Relaxed structures: Sc2SbTe

Films of Sc2SbTe with (11-20) faces were cut to different thicknesses. Each has the bulk's composition, and bare surfaces. Indices refer to the conventional cell of the ordered crystal (P63/mmc). The in-plane lattice was held at the bulk's, and all atoms relaxed.

Sc2SbTe (P63/mmc), relaxed in PBEsol:
{"group": "P6_3/mmc", "cell": {"a": 4.087, "c": 13.563}, "sites": [["Sb", "2a", 0, 0, 0], ["Sc", "4f", "1/3", "2/3", 0.6181], ["Te", "2c", "1/3", "2/3", 0.25]]}

The (11-20) surface of Sc2SbTe (P63/mmc), 4.1 Å film, relaxed in r2SCAN:
16
Lattice="13.7075 0 0 0 7.187 0 0 0 15.0436" pbc="T T F"
Te 3.427 0 6.116
Te 10.281 0 6.116
Sb 0 3.594 6.114
Sb 6.854 3.594 6.114
Sc 1.68 1.797 7.522
Sc 5.174 1.797 7.522
Sc 8.533 1.797 7.522
Sc 12.028 1.797 7.522
Sc 1.68 5.39 7.522
Sc 5.174 5.39 7.522
Sc 8.533 5.39 7.522
Sc 12.028 5.39 7.522
Sb 0 0 8.93
Sb 6.854 0 8.93
Te 3.427 3.594 8.928
Te 10.281 3.593 8.928

The (11-20) surface of Sc2SbTe (P63/mmc), 4.1 Å film, relaxed in PBEsol:
16
Lattice="13.5632 0 0 0 7.0792 0 0 0 15.0436" pbc="T T F"
Te 3.391 0.001 6.112
Te 10.172 -0.001 6.112
Sb 0 3.54 6.106
Sb 6.782 3.54 6.106
Sc 1.665 1.77 7.522
Sc 5.117 1.77 7.522
Sc 8.446 1.769 7.521
Sc 11.899 1.769 7.521
Sc 1.665 5.31 7.521
Sc 5.117 5.31 7.521
Sc 8.446 5.309 7.522
Sc 11.899 5.309 7.522
Sb 0 0 8.938
Sb 6.782 0 8.938
Te 3.391 3.54 8.931
Te 10.172 3.539 8.931

The (11-20) surface of Sc2SbTe (P63/mmc), 6.1 Å film, relaxed in r2SCAN:
24
Lattice="13.7075 0 0 0 7.187 0 0 0 17.0872" pbc="T T F"
Sb 0 3.594 6.303
Sb 6.854 3.594 6.303
Te 10.281 0.898 6.357
Te 3.427 6.289 6.357
Sc 1.639 1.35 6.741
Sc 5.214 1.35 6.741
Sc 8.493 5.837 6.741
Sc 12.068 5.837 6.741
Sb 0 0 8.544
Sb 6.854 0 8.544
Sc 8.447 2.316 8.544
Sc 12.115 2.316 8.544
Te 3.427 2.623 8.544
Te 10.281 4.564 8.544
Sc 1.593 4.871 8.544
Sc 5.261 4.871 8.544
Sc 1.639 1.35 10.346
Sc 5.214 1.35 10.346
Sc 8.493 5.837 10.346
Sc 12.068 5.837 10.346
Te 10.281 0.898 10.73
Te 3.427 6.289 10.73
Sb 0 3.594 10.784
Sb 6.854 3.594 10.784

The (11-20) surface of Sc2SbTe (P63/mmc), 6.1 Å film, relaxed in PBEsol:
24
Lattice="13.5632 0 0 0 7.0792 0 0 0 17.0872" pbc="T T F"
Sb 0 3.54 6.311
Sb 6.782 3.54 6.311
Te 10.172 0.941 6.422
Te 3.391 6.138 6.422
Sc 1.622 1.309 6.741
Sc 5.159 1.309 6.741
Sc 8.404 5.77 6.741
Sc 11.941 5.77 6.741
Sb 0 0 8.544
Sb 6.782 0 8.544
Sc 8.367 2.294 8.544
Sc 11.977 2.294 8.544
Te 3.391 2.55 8.544
Te 10.172 4.529 8.544
Sc 1.586 4.785 8.544
Sc 5.196 4.785 8.544
Sc 1.622 1.309 10.347
Sc 5.159 1.309 10.347
Sc 8.404 5.77 10.347
Sc 11.941 5.77 10.347
Te 10.172 0.941 10.665
Te 3.391 6.138 10.665
Sb 0 3.54 10.776
Sb 6.782 3.54 10.776

The (11-20) surface of Sc2SbTe (P63/mmc), 8.2 Å film, relaxed in r2SCAN:
32
Lattice="13.7075 0 0 0 7.187 0 0 0 19.1307" pbc="T T F"
Sb 0 3.594 6.184
Sb 6.854 3.594 6.184
Te 10.281 0.802 6.287
Te 3.427 6.385 6.287
Sc 1.574 1.349 6.89
Sc 5.28 1.349 6.89
Sc 8.428 5.838 6.89
Sc 12.134 5.838 6.89
Sc 8.493 2.292 8.282
Sc 12.068 2.292 8.282
Sc 1.639 4.895 8.282
Sc 5.214 4.895 8.282
Te 3.427 2.558 8.677
Te 10.281 4.629 8.677
Sb 0 0 8.752
Sb 6.854 0 8.752
Sb 0 3.594 10.378
Sb 6.854 3.594 10.378
Te 10.281 1.036 10.454
Te 3.427 6.151 10.454
Sc 1.639 1.302 10.848
Sc 5.214 1.302 10.848
Sc 8.493 5.885 10.848
Sc 12.068 5.885 10.848
Sc 8.428 2.245 12.241
Sc 12.134 2.245 12.241
Sc 1.574 4.942 12.241
Sc 5.28 4.942 12.241
Te 3.427 2.792 12.844
Te 10.281 4.395 12.844
Sb 0 0 12.947
Sb 6.854 0 12.947

The (11-20) surface of Sc2SbTe (P63/mmc), 8.2 Å film, relaxed in PBEsol:
32
Lattice="13.5632 0 0 0 7.0792 0 0 0 19.1307" pbc="T T F"
Sb 0 3.54 6.207
Sb 6.782 3.54 6.207
Te 10.172 0.824 6.347
Te 3.391 6.255 6.347
Sc 1.553 1.311 6.925
Sc 5.229 1.311 6.925
Sc 8.334 5.768 6.925
Sc 12.011 5.768 6.925
Sc 8.409 2.268 8.295
Sc 11.936 2.268 8.295
Sc 1.627 4.812 8.295
Sc 5.154 4.812 8.295
Te 3.391 2.497 8.709
Te 10.172 4.582 8.709
Sb 0 0 8.792
Sb 6.782 0 8.792
Sb 0 3.54 10.338
Sb 6.782 3.54 10.338
Te 10.172 1.043 10.422
Te 3.391 6.036 10.422
Sc 1.627 1.272 10.836
Sc 5.154 1.272 10.836
Sc 8.409 5.807 10.836
Sc 11.936 5.807 10.836
Sc 8.334 2.229 12.206
Sc 12.011 2.229 12.206
Sc 1.553 4.85 12.206
Sc 5.229 4.85 12.206
Te 3.391 2.715 12.784
Te 10.172 4.364 12.784
Sb 0 0 12.924
Sb 6.782 0 12.924

The (11-20) surface of Sc2SbTe (P63/mmc), 10.2 Å film, relaxed in r2SCAN:
40
Lattice="13.7075 0 0 0 7.187 0 0 0 21.1743" pbc="T T F"
Sb 0 3.594 6.231
Sb 6.854 3.594 6.231
Te 10.281 0.877 6.332
Te 3.427 6.31 6.332
Sc 1.599 1.329 6.806
Sc 5.255 1.329 6.806
Sc 8.452 5.858 6.806
Sc 12.109 5.858 6.806
Sc 8.452 2.337 8.405
Sc 12.109 2.337 8.405
Sc 1.598 4.85 8.405
Sc 5.256 4.85 8.405
Sb 0 0 8.626
Sb 6.854 0 8.626
Te 3.427 2.551 8.585
Te 10.281 4.636 8.585
Te 10.281 1.161 10.587
Sc 1.65 1.265 10.587
Sc 5.204 1.265 10.587
Sb 0 3.594 10.587
Sb 6.854 3.594 10.587
Sc 8.504 5.922 10.587
Sc 12.057 5.922 10.587
Te 3.427 6.026 10.587
Sb 0 0 12.549
Sb 6.854 0 12.549
Te 3.427 2.551 12.59
Te 10.281 4.636 12.59
Sc 8.452 2.337 12.769
Sc 12.109 2.337 12.769
Sc 1.598 4.85 12.769
Sc 5.256 4.85 12.769
Sc 1.599 1.329 14.368
Sc 5.255 1.329 14.368
Sc 8.452 5.858 14.368
Sc 12.109 5.858 14.368
Te 10.281 0.877 14.843
Te 3.427 6.31 14.843
Sb 0 3.594 14.943
Sb 6.854 3.594 14.943

The (11-20) surface of Sc2SbTe (P63/mmc), 10.2 Å film, relaxed in PBEsol:
40
Lattice="13.5632 0 0 0 7.0792 0 0 0 21.1743" pbc="T T F"
Sb 0 3.54 6.268
Sb 6.782 3.54 6.268
Te 10.172 0.911 6.419
Te 3.391 6.168 6.419
Sc 1.582 1.29 6.839
Sc 5.2 1.29 6.839
Sc 8.363 5.789 6.839
Sc 11.981 5.789 6.839
Sc 8.365 2.315 8.44
Sc 11.98 2.315 8.44
Sc 1.583 4.764 8.44
Sc 5.198 4.764 8.44
Te 3.391 2.496 8.612
Te 10.172 4.583 8.612
Sb 0 0 8.665
Sb 6.782 0 8.665
Sc 1.647 1.247 10.587
Sc 5.135 1.247 10.587
Te 10.172 1.162 10.587
Sb 0 3.54 10.587
Sb 6.782 3.54 10.587
Sc 8.428 5.832 10.587
Sc 11.917 5.832 10.587
Te 3.391 5.917 10.587
Sb 0 0 12.51
Sb 6.782 0 12.51
Te 3.391 2.496 12.563
Te 10.172 4.583 12.563
Sc 8.365 2.315 12.735
Sc 11.98 2.315 12.735
Sc 1.583 4.764 12.735
Sc 5.198 4.764 12.735
Sc 1.582 1.29 14.335
Sc 5.2 1.29 14.335
Sc 8.363 5.789 14.335
Sc 11.981 5.789 14.335
Te 10.172 0.911 14.755
Te 3.391 6.168 14.755
Sb 0 3.54 14.907
Sb 6.782 3.54 14.907
